Relaxed crystal structures

Bi2MgO2F4 (Pbca), relaxed in HSE06:
{"group": "Pbca", "cell": {"a": 5.398, "b": 16.162, "c": 5.441}, "sites": [["Bi", "8c", 0.0068, 0.1725, 0.4884], ["Mg", "4a", 0, 0, 0], ["O", "8c", 0.2438, 0.747, 0.7514], ["F", "8c", 0.013, 0.12, 0.0709], ["F", "8c", 0.2089, 0.0248, 0.7079]]}

Bi2MgO2F4 (P21/c), relaxed in HSE06:
{"group": "P2_1/c", "cell": {"a": 5.435, "b": 5.435, "c": 16.151, "beta": 90.59}, "sites": [["Bi", "4e", 0.0072, 0.0014, 0.6728], ["Bi", "4e", 0.4826, 0.0234, 0.1726], ["Mg", "2a", 0, 0, 0], ["Mg", "2d", 0.5, 0, 0.5], ["O", "4e", 0.2497, 0.7416, 0.75], ["O", "4e", 0.2518, 0.2436, 0.7556], ["F", "4e", 0.0507, 0.062, 0.12], ["F", "4e", 0.2105, 0.2115, 0.4656], ["F", "4e", 0.2904, 0.7096, 0.5005], ["F", "4e", 0.4423, 0.0486, 0.6199]]}

YBi2O3Cl3 (P4/nmm), relaxed in HSE06:
{"group": "P4/nmm", "origin": 2, "cell": {"a": 3.846, "c": 23.634}, "sites": [["Y", "2c", 0.25, 0.25, 0.0471], ["Bi", "2c", 0.25, 0.25, 0.3819], ["Bi", "2c", 0.25, 0.25, 0.7249], ["O", "2a", 0.75, 0.25, 0], ["O", "4f", 0.75, 0.25, 0.3285], ["Cl", "2c", 0.25, 0.25, 0.8912], ["Cl", "2c", 0.25, 0.25, 0.2167], ["Cl", "2c", 0.25, 0.25, 0.5593]]}

LaBi2O3Cl3 (P4/nmm), relaxed in HSE06:
{"group": "P4/nmm", "origin": 2, "cell": {"a": 3.937, "c": 22.728}, "sites": [["La", "2c", 0.25, 0.25, 0.0561], ["Bi", "2c", 0.25, 0.25, 0.3865], ["Bi", "2c", 0.25, 0.25, 0.7216], ["O", "2a", 0.75, 0.25, 0], ["O", "4f", 0.75, 0.25, 0.3324], ["Cl", "2c", 0.25, 0.25, 0.8808], ["Cl", "2c", 0.25, 0.25, 0.2196], ["Cl", "2c", 0.25, 0.25, 0.5546]]}

Bi2ZnO2F4 (P21/c), relaxed in HSE06:
{"group": "P2_1/c", "cell": {"a": 5.453, "b": 5.468, "c": 16.411, "beta": 91.04}, "sites": [["Bi", "4e", 0.0052, 0.0013, 0.6742], ["Bi", "4e", 0.4792, 0.0247, 0.1744], ["Zn", "2a", 0, 0, 0], ["Zn", "2d", 0.5, 0, 0.5], ["O", "4e", 0.2498, 0.7405, 0.7497], ["O", "4e", 0.2531, 0.2438, 0.756], ["F", "4e", 0.0424, 0.0721, 0.1218], ["F", "4e", 0.1956, 0.1961, 0.4611], ["F", "4e", 0.3062, 0.6931, 0.508], ["F", "4e", 0.4423, 0.0567, 0.6212]]}

Bi2ThO4Cl2 (I4/mmm), relaxed in HSE06:
{"group": "I4/mmm", "cell": {"a": 3.916, "c": 20.998}, "sites": [["Th", "2a", 0, 0, 0], ["Bi", "4e", 0, 0, 0.3742], ["O", "8g", 0, 0.5, 0.0663], ["Cl", "4e", 0, 0, 0.1911]]}

Bi2ThO4F2 (Cmcm), relaxed in HSE06:
{"group": "Cmcm", "cell": {"a": 17.644, "b": 5.572, "c": 5.542}, "sites": [["Bi", "8g", 0.1485, 0.2287, 0.25], ["Th", "4c", 0, 0.7375, 0.25], ["O", "8e", 0.0781, 0, 0], ["O", "8e", 0.4207, 0, 0], ["F", "8g", 0.2097, 0.8482, 0.25]]}

Bi2ThO4F2 (C2/c), relaxed in r2SCAN:
{"group": "C2/c", "cell": {"a": 18.048, "b": 5.641, "c": 5.578, "beta": 88.17}, "sites": [["Bi", "8f", 0.1478, 0.222, 0.1969], ["Th", "4e", 0, 0.7381, 0.25], ["O", "8f", 0.0776, -0.0182, 0.9893], ["O", "8f", 0.4248, 0.0296, -0.0204], ["F", "8f", 0.2047, 0.8259, 0.3118]]}

Bi2ZrO4Cl2 (I4/mmm), relaxed in r2SCAN:
{"group": "I4/mmm", "cell": {"a": 3.746, "c": 21.199}, "sites": [["Bi", "4e", 0, 0, 0.3793], ["Zr", "2a", 0, 0, 0], ["O", "8g", 0, 0.5, 0.0588], ["Cl", "4e", 0, 0, 0.189]]}

Bi2ZrO4F2 (I4/mmm), relaxed in HSE06:
{"group": "I4/mmm", "cell": {"a": 3.661, "c": 17.745}, "sites": [["Zr", "2a", 0, 0, 0], ["Bi", "4e", 0, 0, 0.3555], ["O", "8g", 0, 0.5, 0.0704], ["F", "4e", 0, 0, 0.1951]]}

Bi2ZrO4F2 (Aea2), relaxed in HSE06:
{"group": "Aea2", "cell": {"a": 5.731, "b": 17.416, "c": 5.649}, "sites": [["Bi", "8b", 0.0565, 0.1743, 0], ["Zr", "4a", 0, 0, 0.4513], ["O", "8b", 0.1382, 0.0946, 0.3358], ["O", "8b", 0.1924, 0.2384, 0.6847], ["F", "8b", 0.2083, 0.4565, 0.2177]]}

Bi2ZrO4F2 (P21/c), relaxed in HSE06:
{"group": "P2_1/c", "cell": {"a": 18.032, "b": 5.385, "c": 5.32, "beta": 95.17}, "sites": [["Zr", "4e", 0.2577, 0.0374, 0.7139], ["Bi", "4e", 0.3944, 0.972, 0.2606], ["Bi", "4e", 0.1101, 0.9758, 0.1994], ["O", "4e", 0.3187, 0.768, 0.9584], ["O", "4e", 0.3279, 0.2759, 0.9766], ["O", "4e", 0.1935, 0.1818, 0.9893], ["O", "4e", 0.1714, 0.6755, 0.0578], ["F", "4e", 0.4494, -0.0675, 0.7001], ["F", "4e", 0.0441, -0.1188, 0.8176]]}
